Relaxed structures from a DFT study of the aqueous cleavage of the Si-N bond of SiH(OH)2-NHSiH3 (a cluster model of silicon nitride) by water; 3 further explicit waters

They can include metastable forms and fragments. Learned potentials proposed many of the starting structures.

The reactants' complex (15 H, 1 N, 6 O and 2 Si atoms, singlet), relaxed in B3LYP-D4 in a continuum of water:
24
pbc="F F F"
O -1.716 1.673 -0.601
Si -1.033 0.691 -1.725
O 0.602 0.809 -1.841
N -1.443 -0.945 -1.382
Si -0.649 -2.407 -1.859
O 1.715 2.211 1.584
O 1.984 -0.202 0.266
O -0.833 1.346 1.942
O 0.078 -1.256 1.899
H -1.46 1.557 0.35
H -1.544 1.186 -3.018
H 1.146 0.419 -1.11
H -2.308 -1.071 -0.852
H 0.262 -2.952 -0.818
H -1.663 -3.451 -2.156
H 0.16 -2.14 -3.073
H 1.966 1.406 1.074
H 1.781 2.943 0.951
H 1.366 -0.712 0.853
H 2.766 -0.759 0.137
H -1.302 1.767 2.678
H 0.061 1.776 1.896
H 0.405 -1.514 2.773
H -0.343 -0.374 2.033

The products' complex (15 H, 1 N, 6 O and 2 Si atoms, singlet), relaxed in B3LYP-D4 in a continuum of water:
24
pbc="F F F"
O -0.382 1.471 0.621
Si 1.038 1.842 -0.127
O 2.11 0.612 0.039
N -0.366 -0.14 2.81
Si -0.061 -1.791 2.309
O 1.386 -1.542 -1.452
O -2.368 0.222 -0.826
O -0.509 -0.03 -2.778
O 0.696 2.189 -1.693
H -0.348 0.9 1.456
H 1.665 3.039 0.455
H -3.087 0.846 -1.009
H 0.316 0.239 3.472
H 1.364 -1.879 1.924
H -0.933 -2.082 1.148
H -0.337 -2.796 3.37
H 2.086 -1.838 -2.053
H 1.914 -0.225 -0.46
H 0.269 1.471 -2.223
H -1.725 0.726 -0.272
H 0.713 -1.113 -2.033
H -0.831 -0.147 -3.685
H -1.297 0.03 3.2
H -1.31 -0.005 -2.193

An intermediate (15 H, 1 N, 6 O and 2 Si atoms, singlet), relaxed in B3LYP-D4 in a continuum of water:
24
pbc="F F F"
O 1.3 0.826 0.877
Si 0.694 0.187 -0.534
O -0.246 -1.176 -0.433
N 2.321 -1.227 -0.312
Si 2.303 -2.586 -1.459
O -0.333 2.454 2.44
O -0.627 1.29 -0.812
O -2.55 1.556 0.996
O -3 -0.977 -0.09
H 0.729 1.48 1.344
H 1.418 0.509 -1.784
H -1.224 -1.058 -0.394
H 2.285 -1.554 0.659
H 3.685 -3.078 -1.679
H 1.75 -2.104 -2.743
H 1.472 -3.663 -0.885
H -0.239 3.411 2.317
H -1.21 2.234 2.05
H 3.176 -0.667 -0.383
H -0.347 2.161 -1.13
H -1.871 1.532 0.261
H -3.021 -0.128 0.406
H -3.267 -1.653 0.552
H -3.2 2.226 0.734
